Relaxed structures: PdCu2

One point defect at a time was put into PdCu2: Cu vacancy; Cu-on-Pd antisite; H interstitial. The perfect cell has 27 atoms. Its lattice was held, and the atoms relaxed.

PdCu2 (I4/mmm), relaxed in r2SCAN+SOC:
{"group": "I4/mmm", "cell": {"a": 2.92, "c": 8.884}, "sites": [["Cu", "4e", 0, 0, 0.324], ["Pd", "2a", 0, 0, 0]]}

A neutral Cu vacancy in PdCu2 (I4/mmm), 27-atom cell, relaxed in r2SCAN:
{"group": "I4mm", "cell": {"a": 8.763, "c": 8.879}, "sites": [["Cu", "2a", 0, 0, 0.3433], ["Cu", "8c", 0.1524, 0.1524, 0.8526], ["Cu", "8c", 0.1723, 0.1723, 0.4835], ["Cu", "8d", 0, 0.3351, 0.3383], ["Cu", "8d", 0, 0.3395, 0.9945], ["Pd", "2a", 0, 0, 0.6512], ["Pd", "8c", 0.166, 0.166, 0.166], ["Pd", "8d", 0, 0.3262, 0.6686]]}

A neutral Cu vacancy in PdCu2 (I4/mmm), 27-atom cell, relaxed in PBEsol:
{"group": "I4mm", "cell": {"a": 8.68, "c": 8.908}, "sites": [["Cu", "2a", 0, 0, 0.3429], ["Cu", "8c", 0.1517, 0.1517, 0.8533], ["Cu", "8c", 0.1724, 0.1724, 0.4833], ["Cu", "8d", 0, 0.3353, 0.3376], ["Cu", "8d", 0, 0.3402, 0.9951], ["Pd", "2a", 0, 0, 0.6506], ["Pd", "8c", 0.166, 0.166, 0.1658], ["Pd", "8d", 0, 0.3254, 0.6688]]}

A neutral Cu vacancy in PdCu2 (I4/mmm), 27-atom cell, relaxed in r2SCAN+SOC:
{"group": "I4mm", "cell": {"a": 8.759, "c": 8.884}, "sites": [["Cu", "2a", 0, 0, 0.3434], ["Cu", "8c", 0.1525, 0.1525, 0.8526], ["Cu", "8c", 0.1723, 0.1723, 0.4836], ["Cu", "8d", 0, 0.335, 0.3383], ["Cu", "8d", 0, 0.3396, 0.9945], ["Pd", "2a", 0, 0, 0.6513], ["Pd", "8c", 0.166, 0.166, 0.166], ["Pd", "8d", 0, 0.3263, 0.6686]]}

A neutral Cu-on-Pd antisite in PdCu2 (I4/mmm), 27-atom cell, relaxed in r2SCAN:
{"group": "I4/mmm", "cell": {"a": 8.763, "c": 8.879}, "sites": [["Cu", "2a", 0, 0, 0], ["Cu", "4e", 0, 0, 0.3314], ["Cu", "16m", 0.1627, 0.1627, 0.1768], ["Cu", "16n", 0, 0.3346, 0.3252], ["Pd", "8h", 0.1698, 0.1698, 0.5], ["Pd", "8i", 0, 0.3296, 0]]}

A neutral Cu-on-Pd antisite in PdCu2 (I4/mmm), 27-atom cell, relaxed in PBEsol:
{"group": "I4/mmm", "cell": {"a": 8.68, "c": 8.908}, "sites": [["Cu", "2a", 0, 0, 0], ["Cu", "4e", 0, 0, 0.3324], ["Cu", "16m", 0.1626, 0.1626, 0.1769], ["Cu", "16n", 0, 0.3346, 0.3255], ["Pd", "8h", 0.17, 0.17, 0.5], ["Pd", "8i", 0, 0.3297, 0]]}

A neutral Cu-on-Pd antisite in PdCu2 (I4/mmm), 27-atom cell, relaxed in r2SCAN+SOC:
{"group": "I4/mmm", "cell": {"a": 8.759, "c": 8.884}, "sites": [["Cu", "2a", 0, 0, 0], ["Cu", "4e", 0, 0, 0.3319], ["Cu", "16m", 0.1625, 0.1625, 0.1771], ["Cu", "16n", 0, 0.3347, 0.3253], ["Pd", "8h", 0.17, 0.17, 0.5], ["Pd", "8i", 0, 0.3294, 0]]}

A neutral H interstitial in PdCu2 (I4/mmm), 27-atom cell, relaxed in r2SCAN:
{"group": "I4/mmm", "cell": {"a": 8.763, "c": 8.879}, "sites": [["Cu", "4e", 0, 0, 0.3039], ["Cu", "16m", 0.1704, 0.1704, 0.1698], ["Cu", "16n", 0, 0.3314, 0.3211], ["H", "2b", 0, 0, 0.5], ["Pd", "2a", 0, 0, 0], ["Pd", "8h", 0.1626, 0.1626, 0.5], ["Pd", "8i", 0, 0.3374, 0]]}

A neutral H interstitial in PdCu2 (I4/mmm), 27-atom cell, relaxed in PBEsol:
{"group": "I4/mmm", "cell": {"a": 8.68, "c": 8.908}, "sites": [["Cu", "4e", 0, 0, 0.3042], ["Cu", "16m", 0.1704, 0.1704, 0.1696], ["Cu", "16n", 0, 0.3314, 0.3214], ["H", "2b", 0, 0, 0.5], ["Pd", "2a", 0, 0, 0], ["Pd", "8h", 0.1626, 0.1626, 0.5], ["Pd", "8i", 0, 0.3375, 0]]}

A neutral H interstitial in PdCu2 (I4/mmm), 27-atom cell, relaxed in r2SCAN+SOC:
{"group": "I4/mmm", "cell": {"a": 8.759, "c": 8.884}, "sites": [["Cu", "4e", 0, 0, 0.3039], ["Cu", "16m", 0.1704, 0.1704, 0.1697], ["Cu", "16n", 0, 0.3314, 0.3211], ["H", "2b", 0, 0, 0.5], ["Pd", "2a", 0, 0, 0], ["Pd", "8h", 0.1626, 0.1626, 0.5], ["Pd", "8i", 0, 0.3375, 0]]}
